Relaxed structures from a DFT study of a recoiling O atom in HfO2; monoclinic baddeleyite structure, axes a < b < c, β = 99°, bonded to 3 Hf, 192-atom cell at 0 K, towards that neighbour, 3° from pointing at a bonded neighbour, 68° from the c axis, on a line that passes 0.1 Å from the Hf atom 2.0 Å ahead

They can include metastable forms, forms that only their symmetry keeps from distorting, and reference structures, such as a clean host or a free molecule. Many lattices were held, and may come from another functional. Learned potentials proposed many of the starting structures, and made any amorphous part.

A supercell after a recoil (64 Hf and 128 O atoms), relaxed in r2SCAN:
192
Lattice="8.4685 0 10.3744 6.806 -5.1587 -10.4056 10.183 10.3175 -0.0208" pbc="T T T"
Hf 10.574 -0.143 -9.323
Hf 15.608 4.905 -9.23
Hf 7.668 -2.74 -8.88
Hf 12.872 2.497 -8.933
O 9.401 -1.697 -8.635
O 14.349 3.716 -8.249
O 11.243 1.346 -7.955
O 6.125 -3.888 -7.884
O 11.685 -1.178 -7.691
O 16.785 3.914 -7.667
O 8.444 -3.43 -7.038
O 13.534 1.743 -7.004
Hf 10.121 -2.287 -6.711
Hf 15.205 2.849 -6.626
Hf 12.344 0.295 -6.298
Hf 17.435 5.416 -6.291
O 19.146 4.33 -6.057
O 8.944 -0.806 -6.025
O 14.052 -0.796 -6.015
O 13.963 4.28 -5.843
O 10.734 -3.769 -5.329
O 10.761 1.384 -5.326
O 15.869 1.362 -5.276
O 15.865 6.525 -5.315
O 6.159 -1.29 -5.096
O 11.248 -1.258 -5.091
O 11.253 3.889 -5.064
O 16.353 3.883 -5.07
O 7.946 0.877 -4.377
O 13.076 0.947 -4.388
O 18.188 6.057 -4.434
O 13.11 6.183 -4.353
Hf 4.595 -0.174 -4.114
Hf 9.69 -0.151 -4.12
Hf 14.788 -0.15 -4.121
Hf 9.685 4.991 -4.106
Hf 14.765 4.978 -4.104
Hf 19.912 4.983 -4.143
Hf 6.87 -2.743 -3.7
Hf 11.85 -2.709 -3.671
Hf 6.795 2.399 -3.673
Hf 11.891 2.429 -3.67
Hf 17.012 2.41 -3.663
Hf 11.851 7.63 -3.648
O 8.562 -1.698 -3.433
O 13.592 -1.645 -3.44
O 8.525 3.448 -3.419
O 13.588 3.515 -3.356
O 18.722 3.505 -3.418
O 3.373 -1.523 -3.201
O 10.339 -3.899 -2.731
O 5.227 1.267 -2.694
O 10.321 1.31 -2.716
O 15.411 1.33 -2.699
O 10.379 6.457 -2.696
O 15.442 6.461 -2.715
O 5.798 -1.236 -2.505
O 10.798 -1.173 -2.488
O 15.919 -1.16 -2.506
O 21.083 3.888 -2.535
O 10.806 3.967 -2.474
O 15.919 3.966 -2.486
O 7.53 1.745 -1.774
O 12.598 1.813 -1.755
O 17.745 1.759 -1.8
O 17.745 6.895 -1.825
O 12.51 -3.184 -1.735
O 12.629 7.049 -1.673
Hf 14.467 7.838 -1.622
Hf 9.304 -2.381 -1.499
Hf 14.284 -2.233 -1.542
Hf 9.252 2.849 -1.516
Hf 19.479 2.847 -1.535
Hf 14.342 2.853 -1.504
Hf 21.979 5.275 -1.178
Hf 6.369 0.252 -1.089
Hf 11.438 0.284 -1.079
Hf 16.554 0.273 -1.086
Hf 16.606 5.383 -1.069
Hf 11.445 5.455 -1.07
O 8.039 -0.887 -0.786
O 18.256 -0.844 -0.826
O 13.203 -0.699 -0.839
O 8.087 4.33 -0.802
O 18.254 4.305 -0.814
O 13.2 4.41 -0.83
O 20.108 1.357 -0.174
O 23.004 3.644 -0.234
O 14.923 -3.69 -0.102
O 4.759 1.358 -0.088
O 9.857 1.375 -0.107
O 14.993 1.388 -0.101
O 15.04 6.512 -0.112
O 20.11 6.52 -0.118
O 9.912 6.58 -0.1
O 4.945 -1.24 -0.01
O 10.387 -1.281 0.11
O 15.486 -1.254 0.105
O 5.308 3.861 0.115
O 10.404 3.889 0.108
O 15.488 3.874 0.112
O 20.513 3.883 0.084
O 10.36 9.113 0.108
O 2.015 0.818 0.681
O 22.483 6.071 0.693
O 7.056 0.863 0.821
O 12.163 0.887 0.825
O 17.309 0.899 0.806
O 7.149 6.094 0.792
O 12.194 6.052 0.838
O 17.324 6.094 0.805
Hf 8.815 -0.194 1.087
Hf 13.909 -0.156 1.077
Hf 8.844 5.012 1.079
Hf 13.904 4.974 1.072
Hf 19.052 5.004 1.061
Hf 3.75 -0.058 1.215
Hf 11.047 -2.794 1.472
Hf 5.977 2.442 1.523
Hf 11.01 2.401 1.522
Hf 16.144 2.41 1.513
Hf 11.031 7.575 1.501
Hf 16.116 7.551 1.516
O 12.761 8.665 1.69
O 12.752 -1.677 1.773
O 7.603 -1.649 1.811
O 7.681 3.484 1.78
O 12.746 3.456 1.764
O 17.843 3.494 1.764
O 4.396 1.332 2.522
O 9.434 1.285 2.494
O 14.557 1.277 2.487
O 9.456 6.468 2.503
O 14.559 6.455 2.453
O 19.657 6.483 2.48
O 9.947 -1.222 2.705
O 15.072 -1.237 2.689
O 15.04 3.933 2.695
O 9.971 3.955 2.71
O 20.152 3.992 2.701
O 15.065 9.141 2.676
O 22.013 6.829 3.319
O 11.759 1.73 3.394
O 6.669 1.809 3.431
O 16.87 1.77 3.401
O 11.783 6.93 3.382
O 16.832 6.941 3.399
Hf 18.61 2.848 3.633
Hf 13.497 7.987 3.645
Hf 13.489 -2.343 3.659
Hf 8.407 2.844 3.701
Hf 13.467 2.814 3.665
Hf 18.566 8.023 3.694
Hf 10.564 0.241 4.134
Hf 5.534 0.28 4.14
Hf 15.695 0.259 4.095
Hf 10.61 5.427 4.111
Hf 15.708 5.374 4.085
Hf 20.786 5.433 4.123
O 17.449 4.355 4.34
O 12.263 -0.913 4.433
O 7.245 -0.749 4.391
O 12.3 4.318 4.373
O 14.121 6.514 5.034
O 9.026 1.376 5.107
O 14.116 1.353 5.07
O 19.223 6.536 5.076
O 9.52 -1.271 5.332
O 14.611 3.842 5.284
O 9.548 3.882 5.306
O 14.64 9.021 5.262
O 6.177 0.906 6.043
O 11.378 0.939 5.957
O 16.373 5.919 5.973
O 11.373 6.082 5.99
Hf 13.057 4.964 6.264
Hf 7.838 -0.181 6.413
Hf 15.272 7.499 6.627
Hf 10.18 2.399 6.684
O 17.109 8.346 6.716
O 11.881 3.482 7
O 13.686 6.418 7.644
O 8.603 1.436 7.661
O 14.192 3.911 7.897
O 19.374 9.138 7.899
O 17.086 10.077 8.419
O 16.024 6.824 8.476
O 10.938 1.605 8.572
Hf 17.583 8.084 8.827
Hf 12.598 2.814 8.87
Hf 9.439 0.371 9.254
Hf 14.84 5.405 9.272
